Relaxed structures: Fm-3m CaO(100) on I4/mmm Na2HgO2(001)

5 cells of CaO(100) on 5 of Na2HgO2(001), with [03-1] along [2-10]; the film is strained by −1.2% and −1.2% in the plane and +0.8% along its normal. The learned potential PET-MAD placed the film on the substrate, for up to three pairs of terminations. DFT then relaxed up to 6 Å on each side of the interface, with the rest of the substrate held and the rest of the film rigid, and the same atoms of each slab alone.

The interface (40 Ca, 15 Hg, 30 Na and 70 O atoms), relaxed in r2SCAN+rVV10:
155
Lattice="3.349 6.698 0 -6.698 3.349 0 0 0 50.4" pbc="T T F"
Na -1.667 1.675 6.606
Na -5.016 5.024 6.606
Na -1.667 5.024 6.606
Na 1.682 5.024 6.606
Na -1.667 8.373 6.606
O -6.688 3.348 6.926
O -3.339 3.348 6.926
O 0.01 3.348 6.926
O -3.339 6.697 6.926
O 0.01 6.697 6.926
Hg -6.691 3.352 8.919
Hg -3.342 3.352 8.919
Hg 0.007 3.351 8.919
Hg -3.342 6.7 8.919
Hg 0.007 6.7 8.919
O -3.351 3.348 10.901
O -0.002 3.348 10.901
O -3.351 6.697 10.901
O -0.002 6.697 10.901
O 3.346 6.697 10.901
Na -1.675 1.675 11.262
Na -5.024 5.024 11.262
Na -1.675 5.024 11.262
Na 1.675 5.024 11.262
Na -1.674 8.373 11.262
Na 0 0 13.188
Na -3.349 3.349 13.188
Na 0 3.349 13.188
Na -3.349 6.698 13.188
Na 0 6.698 13.188
O -1.675 1.675 13.558
O -5.024 5.024 13.558
O -1.675 5.024 13.558
O 1.675 5.024 13.558
O -1.674 8.373 13.558
Hg -1.675 1.675 15.553
Hg -5.024 5.024 15.553
Hg -1.675 5.024 15.553
Hg 1.675 5.024 15.553
Hg -1.674 8.373 15.553
O -1.675 1.675 17.548
O -5.024 5.024 17.548
O -1.675 5.024 17.548
O 1.675 5.024 17.548
O -1.674 8.373 17.548
Na 0 0 17.918
Na -3.349 3.349 17.918
Na 0 3.349 17.918
Na -3.349 6.698 17.918
Na 0 6.698 17.918
Na -1.672 1.679 19.846
Na -5.029 5.024 19.847
Na -1.668 5.021 19.846
Na 1.673 5.016 19.846
Na -1.674 8.371 19.863
O 0 3.348 20.203
O -3.347 3.353 20.233
O -3.35 6.692 20.233
O 0.005 6.695 20.23
O 3.344 6.698 20.235
Hg -0.017 0.048 22.21
Hg 0.001 3.345 22.188
Hg -3.293 3.36 22.207
Hg 0.018 6.64 22.205
Hg -3.398 6.674 22.208
O -0.004 0.029 24.2
O -3.307 3.344 24.196
O 0.004 3.341 24.159
O -3.383 6.681 24.197
O 0.007 6.651 24.193
Na -1.673 8.368 24.26
Na -1.783 1.648 24.537
Na -5.008 4.903 24.53
Na 1.791 5.022 24.535
Na -1.684 5.128 24.542
Ca -0.29 0.944 27.072
Ca -2.348 3.62 27.076
O -4.686 4.002 27.109
Ca 0.325 5.675 27.081
O -1.977 5.968 27.106
Ca -4.315 6.354 27.077
O 0.709 8.015 27.107
O -4.023 8.656 27.108
O 0.019 3.31 27.175
Ca -1.655 8.334 27.155
O -0.313 0.954 29.468
Ca 0.018 3.31 29.461
O -2.338 3.642 29.468
Ca -4.672 3.996 29.472
O 0.349 5.667 29.468
Ca -1.991 5.975 29.473
O -4.323 6.329 29.468
Ca 0.704 8.001 29.472
O -1.656 8.334 29.453
Ca -4.016 8.669 29.473
Ca -0.317 0.967 31.872
O 0.018 3.311 31.872
Ca -2.326 3.646 31.872
O -4.671 3.981 31.872
Ca 0.353 5.655 31.872
O -1.991 5.99 31.872
Ca -4.336 6.325 31.872
O 0.688 7.999 31.872
Ca -1.657 8.334 31.872
O -4.001 8.669 31.872
O -0.317 0.967 34.289
Ca 0.018 3.311 34.289
O -2.326 3.646 34.289
Ca -4.671 3.981 34.289
O 0.353 5.655 34.289
Ca -1.991 5.99 34.289
O -4.336 6.325 34.289
Ca 0.688 7.999 34.289
O -1.657 8.334 34.289
Ca -4.001 8.669 34.289
Ca -0.317 0.967 36.705
O 0.018 3.311 36.705
Ca -2.326 3.646 36.705
O -4.671 3.981 36.705
Ca 0.353 5.655 36.705
O -1.991 5.99 36.705
Ca -4.336 6.325 36.705
O 0.688 7.999 36.705
Ca -1.657 8.334 36.705
O -4.001 8.669 36.705
O -0.317 0.967 39.122
Ca 0.018 3.311 39.122
O -2.326 3.646 39.122
Ca -4.671 3.981 39.122
O 0.353 5.655 39.122
Ca -1.991 5.99 39.122
O -4.336 6.325 39.122
Ca 0.688 7.999 39.122
O -1.657 8.334 39.122
Ca -4.001 8.669 39.122
Ca -0.316 0.965 41.526
O 0.017 3.31 41.514
Ca -2.325 3.645 41.526
O -4.671 3.98 41.514
Ca 0.354 5.654 41.526
O -1.992 5.989 41.514
Ca -4.335 6.324 41.526
O 0.687 7.999 41.514
Ca -1.656 8.333 41.526
O -4.001 8.669 41.514
O -0.317 0.963 43.875
Ca 0.019 3.308 43.909
O -2.327 3.643 43.875
Ca -4.669 3.978 43.909
O 0.352 5.652 43.875
Ca -1.99 5.987 43.909
O -4.336 6.322 43.875
Ca 0.689 7.996 43.909
O -1.657 8.331 43.875
Ca -4 8.666 43.909

The strained slab of Fm-3m CaO(100) alone (40 Ca and 40 O atoms), relaxed in r2SCAN+rVV10:
80
Lattice="3.349 6.698 0 -6.698 3.349 0 0 0 30.24" pbc="T T F"
Ca -0.315 0.965 6.718
O 0.019 3.309 6.741
Ca -2.325 3.644 6.718
O -4.669 3.979 6.741
Ca 0.355 5.654 6.718
O -1.99 5.989 6.741
Ca -4.334 6.324 6.718
O 0.689 7.998 6.741
Ca -1.655 8.333 6.718
O -3.999 8.668 6.741
O -0.315 0.966 9.085
Ca 0.02 3.31 9.095
O -2.325 3.645 9.085
Ca -4.669 3.98 9.095
O 0.354 5.654 9.085
Ca -1.99 5.989 9.095
O -4.334 6.324 9.085
Ca 0.689 7.998 9.095
O -1.655 8.333 9.085
Ca -3.999 8.668 9.095
Ca -0.316 0.966 11.496
O 0.019 3.311 11.496
Ca -2.325 3.646 11.496
O -4.669 3.981 11.496
Ca 0.354 5.655 11.496
O -1.99 5.99 11.496
Ca -4.334 6.325 11.496
O 0.689 7.999 11.496
Ca -1.655 8.334 11.496
O -3.999 8.669 11.496
O -0.316 0.966 13.912
Ca 0.019 3.311 13.912
O -2.325 3.646 13.912
Ca -4.669 3.981 13.912
O 0.354 5.655 13.912
Ca -1.99 5.99 13.912
O -4.334 6.325 13.912
Ca 0.689 7.999 13.912
O -1.655 8.334 13.912
Ca -3.999 8.669 13.912
Ca -0.316 0.966 16.328
O 0.019 3.311 16.328
Ca -2.325 3.646 16.328
O -4.669 3.981 16.328
Ca 0.354 5.655 16.328
O -1.99 5.99 16.328
Ca -4.334 6.325 16.328
O 0.689 7.999 16.328
Ca -1.655 8.334 16.328
O -3.999 8.669 16.328
O -0.316 0.966 18.745
Ca 0.019 3.311 18.745
O -2.325 3.646 18.745
Ca -4.669 3.981 18.745
O 0.354 5.655 18.745
Ca -1.99 5.99 18.745
O -4.334 6.325 18.745
Ca 0.689 7.999 18.745
O -1.655 8.334 18.745
Ca -3.999 8.669 18.745
Ca -0.315 0.965 21.149
O 0.019 3.31 21.137
Ca -2.324 3.644 21.149
O -4.67 3.98 21.137
Ca 0.355 5.654 21.149
O -1.99 5.989 21.137
Ca -4.333 6.324 21.149
O 0.689 7.999 21.137
Ca -1.654 8.333 21.149
O -4 8.668 21.137
O -0.316 0.963 23.498
Ca 0.021 3.308 23.532
O -2.325 3.642 23.498
Ca -4.668 3.978 23.532
O 0.354 5.652 23.498
Ca -1.989 5.987 23.532
O -4.335 6.322 23.498
Ca 0.69 7.996 23.532
O -1.655 8.331 23.498
Ca -3.998 8.666 23.532
